Relaxed surfaces of Hf4AlC2 (Cmcm)

Miller indices refer to the conventional cell with roughly a = 3.3 Å, b = 11.2 Å, c = 11.7 Å. A slab's termination, or an adsorbate's site, needn't be the most stable one. Unless it was free, the lattice is the bulk crystal's, which may come from another functional.

A (001) slab (2 Al, 4 C and 8 Hf atoms), relaxed in PBEsol with the first 5 atoms held:
14
Lattice="3.3462 0 0 1.6731 5.5873 0 0 0 25.0199" pbc="T T F"
Hf 0 0 10.428
C 3.346 4.072 11.127
Hf 1.673 2.675 11.663
Al 3.346 1.225 13.357
Hf 3.346 4.672 13.357
Al 1.673 4.249 7.314
Hf 1.673 0.91 7.68
Hf 3.346 2.944 9.17
C 1.673 1.507 9.76
Hf 1.673 2.713 15.021
C 3.346 4.09 15.642
Hf 3.346 0.043 16.185
C 1.673 1.58 16.975
Hf 3.346 2.914 17.508

A (130) slab (10 Al, 20 C and 40 Hf atoms), relaxed in PBEsol:
70
Lattice="7.5108 0 0 0 11.7136 0 0 0 26.5946" pbc="T T F"
Al 7.311 8.785 7.318
Hf 2.544 8.785 7.811
Hf 5.209 7.029 7.885
Hf 5.209 10.541 7.885
C 3.085 6.586 8.109
C 3.085 10.984 8.109
C 6.052 0.721 8.534
C 6.052 5.135 8.534
Hf 0.774 5.94 8.511
Hf 0.774 11.63 8.511
Al 1.661 2.928 8.797
Hf 3.883 1.242 8.896
Hf 6.502 2.928 8.949
Hf 3.883 4.615 8.896
Al 5.217 8.785 10.012
Hf 0.424 8.785 10.09
Hf 3.014 7.099 10.321
Hf 3.014 10.471 10.321
C 0.79 6.553 10.59
C 0.79 11.017 10.59
Hf 6.052 5.872 10.842
Hf 6.052 11.698 10.842
C 3.841 0.716 11.051
C 3.841 5.141 11.051
Hf 1.681 1.266 11.288
Hf 1.681 4.591 11.288
Hf 4.294 2.928 11.442
Al 6.977 2.928 11.649
Al 2.908 8.785 12.503
Hf 0.735 7.08 12.741
Hf 5.616 8.785 12.727
Hf 0.735 10.49 12.741
C 6.094 6.564 13.088
C 6.094 11.006 13.088
Hf 3.841 0 13.297
Hf 3.841 5.857 13.297
C 1.588 0.708 13.507
C 1.588 5.149 13.507
Hf 6.946 1.223 13.853
Hf 2.065 2.928 13.868
Hf 6.946 4.633 13.853
Al 4.773 2.928 14.091
Al 0.705 8.785 14.945
Hf 3.388 8.785 15.152
Hf 6 7.123 15.307
Hf 6 10.448 15.307
C 3.84 6.572 15.544
C 3.84 10.998 15.544
Hf 1.629 0.015 15.753
Hf 1.629 5.841 15.753
C 6.891 0.696 16.004
C 6.891 5.161 16.004
Hf 4.667 1.243 16.273
Hf 4.667 4.614 16.273
Hf 7.257 2.928 16.504
Al 2.464 2.928 16.583
Hf 1.179 8.785 17.646
Hf 3.798 7.099 17.698
Hf 3.798 10.472 17.698
Al 6.021 8.785 17.798
Hf 6.908 0.083 18.084
Hf 6.908 5.774 18.084
C 1.629 6.578 18.06
C 1.629 10.992 18.06
C 4.596 0.73 18.485
C 4.596 5.127 18.485
Hf 2.472 1.172 18.71
Hf 2.472 4.684 18.71
Hf 5.137 2.928 18.784
Al 0.37 2.928 19.277

A (023) slab (16 Al, 32 C and 64 Hf atoms), relaxed in PBEsol:
112
Lattice="6.6924 0 0 1.6731 20.4493 0 0 0 27.802" pbc="T T F"
Hf 3.348 1.999 7.928
Hf 6.691 2.063 7.931
Hf 1.672 17.19 7.886
Hf 3.245 19.941 8.008
Hf 6.794 19.94 8.007
Hf 3.346 6.214 8.425
Hf 6.692 6.207 8.428
C 1.672 7.558 8.769
C 5.021 7.56 8.769
Al 1.692 3.947 8.967
Al 5 3.947 8.969
Al 1.671 14.385 9.006
C 3.258 17.975 9.041
C 6.781 17.976 9.042
Al 5.023 14.382 9.123
C 3.347 0.298 9.227
C 6.693 0.383 9.307
Hf 3.347 9.109 9.348
Hf 6.692 9.108 9.348
C 1.674 10.694 9.435
C 5.019 10.694 9.432
Hf 3.346 12.203 9.683
Hf 6.694 12.202 9.679
Hf 5.02 18.714 10.135
Hf 3.301 16.13 10.437
Hf 6.738 16.133 10.443
Hf 1.674 18.884 10.371
Hf 1.68 1.226 10.717
Hf 5.012 1.227 10.717
Hf 1.671 6.694 10.957
Hf 5.021 6.693 10.958
Hf 3.346 4.108 11.192
Hf 6.693 4.107 11.183
Hf 1.679 10.651 11.668
Hf 5.014 10.65 11.666
C 6.694 12.103 11.935
C 3.345 12.109 11.954
C 3.346 2.06 12.153
C 6.693 2.059 12.151
Al 3.346 8.462 12.222
Al 6.692 8.472 12.23
Hf 1.666 13.744 12.26
Hf 5.027 13.722 12.276
C 1.671 4.958 12.44
C 5.021 4.958 12.44
Al 3.438 18.992 12.458
Al 6.601 18.983 12.456
C 3.344 15.368 12.591
C 6.694 15.376 12.595
Hf 5.009 16.797 12.957
Hf 1.682 16.855 12.965
Hf 1.667 2.91 13.368
Hf 5.025 2.912 13.368
Hf 6.688 0.271 13.612
Hf 3.35 0.337 13.669
Hf 3.346 5.803 13.902
Hf 6.693 5.807 13.9
Hf 6.688 11.273 14.132
Hf 3.35 11.339 14.19
Hf 1.679 8.699 14.434
Hf 5.013 8.698 14.434
Hf 3.337 15.204 14.837
Hf 6.703 15.263 14.845
C 1.675 16.691 15.211
C 5.018 16.683 15.207
Al 1.582 13.067 15.344
Al 5.11 13.076 15.346
C 1.675 6.652 15.362
C 5.017 6.652 15.362
Hf 3.353 18.315 15.542
Hf 6.685 18.337 15.526
Al 3.346 3.138 15.572
Al 6.692 3.148 15.58
C 6.692 9.55 15.649
C 3.346 9.551 15.651
C 1.674 19.95 15.848
C 5.018 19.956 15.867
Hf 1.667 0.959 16.134
Hf 5.025 0.96 16.136
Hf 3.346 7.503 16.619
Hf 6.693 7.502 16.61
Hf 1.675 4.916 16.845
Hf 5.017 4.917 16.844
Hf 1.666 10.384 17.085
Hf 5.027 10.383 17.085
Hf 3.345 13.176 17.431
Hf 1.718 15.929 17.365
Hf 4.974 15.926 17.359
Hf 6.692 13.345 17.667
Hf 1.674 19.856 18.119
Hf 5.018 19.857 18.123
C 1.672 0.916 18.367
C 5.02 0.916 18.37
Hf 3.347 2.502 18.454
Hf 6.691 2.501 18.454
C 3.346 11.226 18.494
C 6.692 11.312 18.575
Al 6.689 17.678 18.679
Al 1.654 7.663 18.835
Al 5.038 7.662 18.833
C 1.761 14.084 18.761
C 4.931 14.084 18.76
Al 3.348 17.674 18.796
C 1.675 4.052 19.033
C 5.018 4.05 19.033
Hf 3.346 5.403 19.374
Hf 6.692 5.396 19.377
Hf 1.774 12.119 19.794
Hf 4.917 12.119 19.795
Hf 3.348 9.547 19.871
Hf 6.69 9.611 19.874
Hf 3.347 14.869 19.916

A (011) slab (6 Al, 12 C and 24 Hf atoms), relaxed in PBEsol with the first 18 atoms held:
42
Lattice="3.3462 0 0 0 16.1889 0 0 0 27.3" pbc="T T F"
Hf 0 14.321 11.439
Hf 1.673 8.667 11.543
Hf 1.673 0.736 11.714
Al 0 6.44 11.663
C 0 10.019 12.184
Hf 0 3.476 12.798
Hf 1.673 11.57 12.798
C 0 13.122 13.411
Al 0 0.511 13.933
Hf 1.673 6.216 13.881
Hf 1.673 14.474 14.053
Hf 0 8.82 14.157
C 1.673 4.016 14.376
C 0 6.793 15.262
Hf 1.673 1.989 15.481
Hf 0 12.523 15.585
Al 1.673 10.297 15.706
Hf 0 4.593 15.757
Al 1.673 2.482 7.439
Hf 0 4.887 7.533
C 1.673 6.156 8.135
Hf 0 7.594 8.977
Hf 1.673 15.834 9.028
C 1.673 9.143 9.368
Al 1.673 12.871 9.686
Hf 0 2.335 9.768
Hf 0 10.565 9.937
Hf 1.673 4.924 10.125
C 0 0.136 10.316
C 1.673 2.93 11.199
C 1.673 13.892 16.261
Hf 0 15.449 16.708
Hf 1.673 7.336 16.82
C 1.673 0.727 17.485
Hf 0 10.134 17.859
Al 1.673 4.363 18.009
Hf 0 2.009 18.057
Hf 1.673 12.698 18.201
C 0 7.963 18.421
C 1.673 10.649 19.104
Hf 0 6.067 19.432
Hf 1.673 8.581 19.786
